Relaxed structures: Pm-3m CuAu3(111) on I4/mcm Zr2Si(001)

5 cells of CuAu3(111) on 3 of Zr2Si(001), with [1-21] along [110]; the film is strained by −0.7% and −4.4% in the plane and +3.2% along its normal. The learned potential PET-MAD placed the film on the substrate, for up to three pairs of terminations. DFT then relaxed up to 6 Å on each side of the interface, with the rest of the substrate held and the rest of the film rigid, and the same atoms of each slab alone.

The interface (75 Au, 25 Cu, 30 Si and 60 Zr atoms), relaxed in r2SCAN+rVV10:
190
Lattice="6.6193 6.6193 0 -13.2385 6.6193 0 0 0 38.4" pbc="T T F"
Si 0 0.002 7.379
Si -3.312 3.312 7.377
Si 3.307 3.312 7.377
Si -6.619 6.621 7.379
Si 0 6.621 7.379
Si -3.312 9.931 7.377
Zr 1.095 2.215 8.476
Zr -7.717 4.407 8.476
Zr -1.098 4.407 8.476
Zr -11.024 5.524 8.48
Zr -4.404 5.524 8.48
Zr 2.215 5.524 8.48
Zr -8.833 7.715 8.476
Zr -2.214 7.715 8.476
Zr 4.406 7.715 8.476
Zr -5.524 8.834 8.476
Zr 1.095 8.834 8.476
Zr -7.717 11.027 8.476
Si -0.001 0.002 9.824
Si -3.309 3.31 9.825
Si 3.31 3.31 9.825
Si -6.62 6.621 9.824
Si -0.001 6.621 9.824
Si -3.309 9.929 9.825
Zr -1.039 2.27 11.106
Zr -5.579 4.349 11.104
Zr 1.04 4.349 11.104
Zr -8.89 5.581 11.106
Zr -2.271 5.581 11.106
Zr 4.348 5.581 11.106
Zr -10.969 7.659 11.107
Zr -4.35 7.659 11.107
Zr 2.269 7.659 11.107
Zr -7.658 8.889 11.106
Zr -1.039 8.889 11.106
Zr -5.579 10.968 11.104
Si 0 0 12.446
Si -3.31 3.31 12.446
Si 3.31 3.31 12.446
Si -6.619 6.619 12.446
Si 0 6.619 12.446
Si -3.31 9.929 12.446
Zr 1.041 2.268 13.767
Zr -7.66 4.351 13.767
Zr -1.041 4.351 13.767
Zr -10.97 5.578 13.767
Zr -4.351 5.578 13.767
Zr 2.268 5.578 13.767
Zr -8.888 7.661 13.767
Zr -2.268 7.661 13.767
Zr 4.351 7.661 13.767
Zr -5.578 8.888 13.767
Zr 1.041 8.888 13.767
Zr -7.661 10.97 13.767
Si -0.004 0.006 15.079
Si -3.3 3.305 15.087
Si 3.299 3.316 15.067
Si -6.617 6.616 15.064
Si 0.003 6.616 15.09
Si -3.305 9.927 15.072
Zr -1.043 2.273 16.437
Zr -5.564 4.342 16.427
Zr 1.041 4.348 16.449
Zr -8.884 5.574 16.413
Zr -2.249 5.563 16.45
Zr 4.342 5.575 16.422
Zr -10.982 7.68 16.427
Zr -4.345 7.663 16.42
Zr 2.271 7.661 16.44
Zr -7.677 8.889 16.412
Zr -1.044 8.875 16.441
Zr -5.567 10.983 16.419
Si 0.001 0.021 17.657
Si -3.277 3.299 17.706
Si -6.623 6.617 17.701
Si -0.003 6.607 17.703
Si -3.303 9.946 17.692
Si 3.289 3.312 17.75
Zr -5.552 8.88 18.927
Zr -7.693 11.054 18.933
Zr -7.67 4.364 18.982
Zr -4.359 5.549 18.991
Zr -11.045 5.582 19.043
Zr -8.904 7.653 18.972
Zr 1.13 8.799 19
Zr 1.041 2.227 19.073
Zr -1.074 4.383 19.111
Zr 2.2 5.545 19.082
Zr -2.212 7.71 19.073
Zr 4.431 7.657 19.11
Cu -6.646 6.656 20.167
Cu -9.864 9.938 20.293
Au -3.336 9.978 20.521
Au -3.303 3.235 20.653
Au -0.069 6.591 20.729
Au 0.035 0.052 20.77
Au -0.413 9.384 21.208
Au -6.238 10.387 21.169
Cu -0.904 2.46 21.27
Au -2.628 5.784 21.264
Au 2.485 7.371 21.302
Au -10.732 7.798 21.347
Au 1.118 4.094 21.421
Au 4.35 5.354 21.445
Au -8.653 5.701 21.374
Au -5.431 4.841 21.547
Au -4.794 7.717 21.489
Au -8.003 8.446 21.54
Cu -4.496 11.949 21.887
Cu -2.384 8.167 22.059
Au -2.38 3.985 23.454
Au 0.892 7.419 23.642
Au 2.222 2.761 23.734
Au -8.389 10.124 23.748
Au -0.418 2.073 23.751
Au -7.034 5.413 23.787
Au 2.777 5.422 23.765
Cu 5.501 6.088 23.839
Cu -9.053 7.394 23.843
Au 3.554 8.017 23.795
Au -6.399 8.067 23.836
Cu -5.013 3.391 23.87
Cu 0.214 4.701 23.898
Au -4.322 6.012 23.853
Au -1.674 6.584 23.898
Au -11.727 6.773 23.885
Au -1.065 9.38 23.906
Au -5.734 10.692 23.875
Au -3.024 11.307 23.866
Cu -3.789 8.705 23.974
Au -1.544 0.941 26.21
Cu 1.104 1.603 26.21
Au -3.529 2.926 26.21
Au -0.882 3.588 26.21
Cu -8.163 4.25 26.21
Au 1.766 4.25 26.21
Au -5.515 4.912 26.21
Au 4.414 4.912 26.21
Cu -2.867 5.574 26.21
Au -10.149 6.236 26.21
Au -0.22 6.236 26.21
Au -7.501 6.898 26.21
Cu 2.428 6.898 26.21
Au -4.853 7.56 26.21
Au -2.206 8.222 26.21
Au -9.487 8.884 26.21
Au 0.442 8.884 26.21
Cu -6.839 9.546 26.21
Au -4.191 10.208 26.21
Au -6.177 12.193 26.21
Au -0.013 0.482 28.59
Cu -2.002 2.466 28.615
Au 0.651 3.12 28.59
Au -6.642 3.791 28.589
Cu 3.293 3.79 28.615
Au -3.985 4.454 28.59
Au -1.346 5.114 28.589
Au -8.616 5.767 28.59
Au 1.311 5.778 28.59
Cu -5.974 6.437 28.615
Au 3.949 6.438 28.589
Au -3.32 7.091 28.59
Au -10.613 7.762 28.589
Cu -0.678 7.761 28.615
Au -7.956 8.426 28.59
Au 1.975 8.415 28.59
Au -5.318 9.086 28.589
Au -2.661 9.749 28.59
Au -7.292 11.063 28.59
Cu -4.65 11.733 28.615
Cu -5.101 3.331 30.846
Cu 0.195 4.655 30.846
Cu 5.49 5.979 30.846
Cu -9.072 7.303 30.846
Cu -3.777 8.627 30.846
Au -0.48 2.01 31.065
Au 2.185 2.67 31.07
Au -2.45 3.977 31.064
Au -7.082 5.318 31.07
Au 2.845 5.301 31.064
Au -4.451 5.981 31.065
Au -11.717 6.625 31.064
Au -1.787 6.642 31.07
Au 0.844 7.305 31.065
Au -6.422 7.949 31.064
Au 3.509 7.965 31.07
Au -1.126 9.273 31.064
Au -8.423 9.953 31.065
Au -5.758 10.613 31.07
Au -3.127 11.277 31.065

The strained slab of Pm-3m CuAu3(111) alone (75 Au and 25 Cu atoms), relaxed in r2SCAN+rVV10:
100
Lattice="6.6193 6.6193 0 -13.2385 6.6193 0 0 0 23.04" pbc="T T F"
Au 0.082 0.582 6.71
Au 0.744 3.249 6.721
Au -6.517 3.885 6.726
Au -3.89 4.554 6.71
Au -1.221 5.209 6.726
Au -8.523 5.897 6.721
Au 1.405 5.878 6.71
Au 4.074 6.533 6.726
Au -3.228 7.221 6.721
Au -10.488 7.856 6.726
Au -7.862 8.525 6.71
Au 2.067 8.545 6.721
Au -5.193 9.18 6.726
Au -2.566 9.849 6.709
Au -7.199 11.193 6.721
Cu -1.9 2.571 6.914
Cu 3.395 3.895 6.914
Cu -5.872 6.543 6.913
Cu -0.577 7.867 6.913
Cu -4.548 11.838 6.914
Cu -5.016 3.417 9.146
Cu 0.279 4.741 9.14
Cu 5.574 6.065 9.137
Cu -8.988 7.388 9.144
Cu -3.693 8.713 9.144
Au -0.376 2.092 9.159
Au 2.264 2.753 9.157
Au -2.373 4.085 9.159
Au -7.003 5.4 9.156
Au 2.922 5.409 9.16
Au -4.348 6.063 9.158
Au -11.64 6.733 9.16
Au -1.708 6.724 9.156
Au 0.948 7.387 9.159
Au 3.587 8.048 9.157
Au -6.344 8.056 9.159
Au -1.049 9.38 9.159
Au -8.319 10.035 9.159
Au -5.68 10.696 9.157
Au -3.024 11.359 9.158
Au -1.514 0.959 11.52
Cu 1.133 1.621 11.52
Au -3.5 2.945 11.52
Au -0.852 3.607 11.52
Cu -8.133 4.269 11.52
Au 1.795 4.269 11.52
Au -5.486 4.931 11.52
Au 4.443 4.931 11.52
Cu -2.838 5.593 11.52
Au -10.119 6.255 11.52
Au -0.19 6.255 11.52
Au -7.472 6.917 11.52
Cu 2.457 6.917 11.52
Au -4.824 7.579 11.52
Au -2.176 8.241 11.52
Au -9.457 8.902 11.52
Au 0.472 8.902 11.52
Cu -6.81 9.564 11.52
Au -4.162 10.226 11.52
Au -6.148 12.212 11.52
Au 0.016 0.501 13.899
Cu -1.973 2.485 13.925
Au 0.68 3.138 13.899
Au -6.612 3.809 13.898
Cu 3.323 3.808 13.925
Au -3.955 4.473 13.899
Au -1.317 5.133 13.898
Au -8.586 5.786 13.899
Au 1.34 5.796 13.899
Cu -5.944 6.456 13.925
Au 3.979 6.457 13.898
Au -3.291 7.11 13.899
Au -10.584 7.781 13.898
Cu -0.649 7.78 13.925
Au -7.927 8.444 13.899
Au 2.004 8.434 13.899
Au -5.288 9.105 13.898
Au -2.631 9.768 13.899
Au -7.263 11.081 13.899
Cu -4.62 11.752 13.925
Cu -5.071 3.35 16.155
Cu 0.224 4.674 16.155
Cu 5.52 5.998 16.155
Cu -9.043 7.322 16.155
Cu -3.747 8.645 16.155
Au -0.45 2.029 16.374
Au 2.214 2.689 16.379
Au -2.421 3.996 16.373
Au -7.053 5.336 16.379
Au 2.875 5.32 16.373
Au -4.422 6 16.374
Au -11.688 6.644 16.373
Au -1.757 6.66 16.379
Au 0.874 7.324 16.374
Au -6.392 7.967 16.373
Au 3.538 7.984 16.379
Au -1.097 9.291 16.373
Au -8.393 9.972 16.374
Au -5.729 10.632 16.379
Au -3.098 11.296 16.374

The interface (75 Au, 25 Cu, 30 Si and 60 Zr atoms), relaxed in r2SCAN+rVV10:
190
Lattice="6.6193 6.6193 0 -13.2385 6.6193 0 0 0 38.4" pbc="T T F"
Si 0 0.004 7.209
Si -6.619 6.623 7.209
Si 0 6.623 7.209
Zr 1.058 2.231 8.38
Zr -7.687 4.393 8.375
Zr -1.068 4.393 8.375
Zr -11.011 5.558 8.379
Zr -4.391 5.558 8.379
Zr 2.228 5.558 8.379
Zr -8.845 7.686 8.377
Zr -2.226 7.686 8.377
Zr 4.394 7.686 8.377
Zr -5.561 8.851 8.38
Zr 1.058 8.851 8.38
Zr -7.687 11.012 8.375
Si -3.309 3.311 9.616
Si 3.31 3.311 9.616
Si -3.309 9.93 9.616
Si -0.001 0.002 9.661
Si -6.62 6.621 9.661
Si -0.001 6.621 9.661
Zr -1.046 2.265 10.932
Zr -5.571 4.356 10.928
Zr 1.048 4.356 10.928
Zr -8.884 5.575 10.931
Zr -2.265 5.575 10.931
Zr 4.354 5.575 10.931
Zr -10.974 7.668 10.931
Zr -4.355 7.668 10.931
Zr 2.264 7.668 10.931
Zr -7.665 8.884 10.932
Zr -1.046 8.884 10.932
Zr -5.571 10.975 10.928
Si 0 -0.001 12.296
Si -3.308 3.31 12.252
Si 3.311 3.31 12.252
Si -6.619 6.619 12.296
Si 0 6.619 12.296
Si -3.308 9.929 12.252
Zr 1.041 2.268 13.592
Zr -7.66 4.351 13.592
Zr -1.041 4.351 13.592
Zr -10.97 5.578 13.592
Zr -4.351 5.578 13.592
Zr 2.268 5.578 13.592
Zr -8.888 7.661 13.592
Zr -2.268 7.661 13.592
Zr 4.351 7.661 13.592
Zr -5.578 8.888 13.592
Zr 1.041 8.888 13.592
Zr -7.661 10.97 13.592
Si 0.004 0.003 14.903
Si -3.297 3.305 14.913
Si 3.3 3.319 14.926
Si -6.623 6.615 14.886
Si 0.012 6.61 14.889
Si -3.325 9.92 14.906
Zr -5.579 4.341 16.221
Zr -8.909 5.56 16.216
Zr -2.257 5.579 16.241
Zr -4.372 7.647 16.241
Zr 2.275 7.651 16.25
Zr -7.654 8.886 16.241
Zr -1.036 8.868 16.226
Zr -1.014 2.27 16.273
Zr 1.032 4.353 16.27
Zr 4.372 5.595 16.273
Zr -10.998 7.665 16.274
Zr -5.586 10.973 16.271
Si -3.303 3.334 17.494
Si 3.28 3.34 17.493
Si -6.632 6.577 17.504
Si -3.346 9.905 17.527
Si -13.222 6.618 17.634
Si 0.016 6.6 17.558
Zr -7.713 4.27 18.748
Zr -8.903 7.749 18.75
Zr -2.257 7.689 18.755
Zr -7.716 10.938 18.824
Zr -2.236 1.196 18.882
Zr -1.135 4.388 18.929
Zr -10.911 5.522 18.903
Zr -4.394 5.507 18.865
Zr 2.268 5.556 18.919
Zr -5.491 8.776 18.932
Zr 1.159 8.879 18.877
Zr 1.138 2.233 18.981
Si -6.782 6.554 19.901
Si 0.032 6.668 19.972
Si -6.644 13.102 20.103
Cu -3.234 9.878 20.282
Au 3.451 3.598 20.593
Au -5.872 4.211 21.02
Cu -7.681 8.577 21.043
Au -3.618 7.211 21.132
Au -0.987 8.739 21.109
Au -1.606 2.707 21.241
Au 0.788 3.978 21.202
Au -8.66 5.385 21.213
Au 3.996 6.362 21.238
Au -10.28 7.691 21.216
Cu -3.407 4.594 21.512
Au 2.427 8.664 21.462
Au -5.24 9.333 21.749
Au -7.338 11.085 21.678
Cu 0.464 1.313 21.812
Cu 1.48 6.352 21.792
Au -4.793 11.97 21.758
Au -1.273 5.912 21.85
Au -6.192 6.678 22.173
Cu 2.376 3.014 23.151
Au -8.781 7.646 23.63
Au -0.935 9.678 23.729
Au -4.935 3.752 23.775
Au 5.694 6.37 23.819
Au -9.566 5.028 23.921
Au 0.426 5.019 23.946
Au 3.042 5.709 23.893
Au -3.52 8.975 23.916
Cu -2.911 1.699 23.996
Au -0.277 2.416 23.997
Au -2.247 4.302 23.958
Au -4.141 6.348 23.952
Au -11.449 7.114 24.027
Au 1.024 7.749 23.959
Au -8.4 10.307 24.046
Cu -1.571 7.082 24.144
Cu -5.634 11.027 24.121
Au -6.188 8.413 24.182
Cu -6.978 5.587 24.255
Au -1.463 1.227 26.354
Au 1.185 1.888 26.354
Au -3.449 3.212 26.354
Cu -0.801 3.874 26.354
Au -8.082 4.536 26.354
Au 1.846 4.536 26.354
Au -5.435 5.198 26.354
Cu 4.494 5.198 26.354
Au -2.787 5.86 26.354
Cu -10.068 6.522 26.354
Au -0.139 6.522 26.354
Au -7.421 7.184 26.354
Au 2.508 7.184 26.354
Cu -4.773 7.846 26.354
Au -2.125 8.508 26.354
Au -9.406 9.17 26.354
Cu 0.522 9.17 26.354
Au -6.759 9.832 26.354
Au -4.111 10.494 26.354
Au -6.097 12.479 26.354
Au -1.919 2.754 28.734
Au 0.72 3.414 28.733
Au -6.55 4.067 28.734
Au 3.377 4.078 28.734
Au -1.254 5.391 28.734
Au -8.547 6.062 28.733
Au -5.89 6.726 28.734
Au 4.041 6.715 28.734
Au -3.252 7.386 28.733
Au -10.521 8.039 28.734
Au -0.595 8.049 28.734
Au 2.044 8.71 28.733
Au -5.226 9.363 28.734
Au -7.223 11.358 28.733
Au -4.566 12.021 28.734
Cu 0.064 0.766 28.759
Cu -3.908 4.737 28.759
Cu 1.388 6.061 28.759
Cu -7.879 8.709 28.759
Cu -2.584 10.033 28.759
Cu -3.035 1.631 30.99
Cu 2.261 2.955 30.99
Cu -7.006 5.603 30.99
Cu -1.711 6.927 30.99
Cu -5.682 10.898 30.99
Au -0.384 2.277 31.208
Au -5.016 3.618 31.214
Au -2.385 4.282 31.209
Au -9.651 4.925 31.208
Au 0.279 4.942 31.214
Au 2.91 5.605 31.209
Au -4.356 6.249 31.208
Au 5.575 6.265 31.214
Au -11.652 6.929 31.209
Au -8.988 7.589 31.214
Au 0.94 7.573 31.208
Au -6.357 8.253 31.209
Au -3.692 8.913 31.214
Au -1.061 9.577 31.209
Au -8.327 10.22 31.208

The interface (75 Au, 25 Cu, 30 Si and 60 Zr atoms), relaxed in r2SCAN+rVV10:
190
Lattice="6.6193 6.6193 0 -13.2385 6.6193 0 0 0 36" pbc="T T F"
Zr -1.043 2.27 6.502
Zr -5.577 4.351 6.501
Zr 1.043 4.352 6.501
Zr -8.889 5.579 6.503
Zr -2.27 5.579 6.503
Zr 4.349 5.579 6.503
Zr -10.976 7.665 6.503
Zr -4.357 7.665 6.503
Zr 2.263 7.665 6.503
Zr -7.662 8.889 6.502
Zr -1.043 8.889 6.502
Zr -5.577 10.971 6.501
Si 0.001 0 7.724
Si -3.31 3.311 7.723
Si 3.309 3.311 7.723
Si -6.619 6.619 7.724
Si 0.001 6.619 7.724
Si -3.31 9.931 7.723
Zr 1.056 2.255 9.005
Zr -7.675 4.367 9.007
Zr -1.056 4.367 9.007
Zr -10.984 5.563 9.006
Zr -4.364 5.563 9.006
Zr 2.255 5.563 9.006
Zr -8.873 7.677 9.005
Zr -2.254 7.677 9.005
Zr 4.365 7.677 9.005
Zr -5.564 8.874 9.005
Zr 1.056 8.874 9.005
Zr -7.675 10.986 9.007
Si 0.001 0 10.348
Si -3.308 3.309 10.348
Si 3.311 3.309 10.348
Si -6.618 6.619 10.348
Si 0.001 6.619 10.348
Si -3.308 9.928 10.348
Zr -1.041 2.268 11.68
Zr -5.578 4.351 11.68
Zr 1.041 4.351 11.68
Zr -8.888 5.578 11.68
Zr -2.268 5.578 11.68
Zr 4.351 5.578 11.68
Zr -10.97 7.661 11.68
Zr -4.351 7.661 11.68
Zr 2.268 7.661 11.68
Zr -7.66 8.888 11.68
Zr -1.041 8.888 11.68
Zr -5.578 10.97 11.68
Si 0 0 13.001
Si -3.31 3.31 13.001
Si 3.31 3.31 13.001
Si -6.619 6.619 13.001
Si 0 6.619 13.001
Si -3.31 9.929 13.001
Zr 1.044 2.282 14.342
Zr -7.684 4.321 14.321
Zr -1.017 4.359 14.343
Zr -10.98 5.583 14.336
Zr -4.338 5.574 14.304
Zr -8.897 7.647 14.331
Zr -2.266 7.662 14.337
Zr -5.599 8.87 14.319
Zr 1.05 8.875 14.326
Zr -7.665 10.971 14.321
Zr 2.28 5.59 14.358
Zr 4.37 7.673 14.354
Si -0.014 0.045 15.643
Si -3.263 3.283 15.615
Si -6.654 6.565 15.587
Si 0.01 6.656 15.642
Si -9.912 9.91 15.611
Si -3.36 9.906 15.626
Zr -5.538 4.327 16.79
Zr 4.401 5.52 16.945
Zr -2.234 5.601 16.91
Zr -4.42 7.627 16.909
Zr -5.634 11.001 16.858
Zr 1.163 4.434 17
Zr -8.895 5.476 16.962
Zr -10.978 7.689 16.969
Zr 2.247 7.713 17.011
Zr -7.646 8.793 16.965
Zr -1.133 8.899 17.042
Zr -0.997 2.313 17.08
Si -3.27 3.438 18.058
Si -6.574 6.519 18.067
Si -13.22 6.633 18.125
Si -0.012 6.655 18.127
Si -9.793 9.861 18.054
Si -3.51 9.893 18.093
Cu -4.172 5.484 18.945
Au 4.087 7.256 19.138
Au -7.042 4.334 19.167
Au -11.012 5.731 19.161
Au -5.793 9.334 19.186
Au -8.588 6.957 19.508
Au 0.468 3.928 19.652
Au -3.341 7.926 19.69
Au -4.782 2.787 19.799
Au -1.621 5.783 19.831
Au 3.161 4.808 19.877
Cu 1.512 6.739 19.901
Au -10.795 8.604 19.915
Cu -8.225 9.495 19.939
Cu -0.049 1.353 20.02
Au -0.648 8.359 19.989
Au -7.016 11.77 20.023
Cu -2.728 10.548 20.111
Au -2.084 3.114 20.176
Au -5.927 6.748 20.368
Au -9.724 5.624 22.02
Au -5.093 4.406 22.102
Au 0.255 5.638 22.122
Au -6.398 8.926 22.102
Au 2.884 6.296 22.199
Au 5.498 6.94 22.181
Au -9.04 8.226 22.22
Au -3.782 9.618 22.235
Au -1.087 10.248 22.166
Au -0.342 2.973 22.321
Cu 2.232 3.618 22.258
Au -2.39 4.907 22.333
Au -11.684 7.502 22.265
Cu -1.666 7.582 22.347
Au 0.952 8.335 22.314
Au -8.408 10.91 22.292
Cu -5.72 11.524 22.347
Cu -3.086 2.282 22.412
Au -4.236 7.013 22.375
Cu -7.15 6.228 22.504
Au -1.545 1.786 24.641
Au 1.103 2.448 24.641
Cu -6.179 3.11 24.641
Au -3.531 3.772 24.641
Cu -0.883 4.434 24.641
Au -8.164 5.096 24.641
Au 1.765 5.096 24.641
Au -5.517 5.758 24.641
Cu 4.412 5.758 24.641
Au -12.798 6.42 24.641
Au -2.869 6.42 24.641
Cu -10.15 7.082 24.641
Au -0.221 7.082 24.641
Au -7.503 7.744 24.641
Au 2.426 7.744 24.641
Cu -4.855 8.405 24.641
Au -2.207 9.068 24.641
Au -9.488 9.729 24.641
Au -6.84 10.391 24.641
Au -4.193 11.053 24.641
Cu -0.018 1.326 27.046
Au -4.657 2.65 27.02
Au -2 3.314 27.021
Au 0.638 3.974 27.02
Au -6.632 4.627 27.021
Au 3.295 4.638 27.021
Cu -3.989 5.297 27.046
Au -11.267 5.962 27.021
Au -1.336 5.951 27.021
Au -8.629 6.622 27.02
Cu 1.306 6.621 27.046
Au -5.972 7.285 27.021
Au 3.959 7.275 27.021
Au -3.334 7.946 27.02
Au -10.603 8.599 27.021
Au -0.677 8.609 27.021
Cu -7.961 9.269 27.046
Au -5.308 9.923 27.021
Cu -2.666 10.593 27.046
Au -7.305 11.917 27.02
Cu -3.116 2.191 29.276
Cu 2.179 3.515 29.276
Cu -7.088 6.163 29.276
Cu -1.792 7.487 29.276
Cu -5.764 11.458 29.276
Au -0.466 2.837 29.495
Au -5.098 4.178 29.501
Au -2.467 4.841 29.496
Au -9.733 5.485 29.495
Au 0.198 5.501 29.501
Au 2.829 6.165 29.496
Au -4.438 6.809 29.495
Au 5.493 6.825 29.501
Au -11.734 7.489 29.496
Au -9.069 8.149 29.501
Au 0.858 8.132 29.495
Au -6.439 8.813 29.496
Au -3.774 9.473 29.501
Au -1.143 10.137 29.496
Au -8.409 10.78 29.495
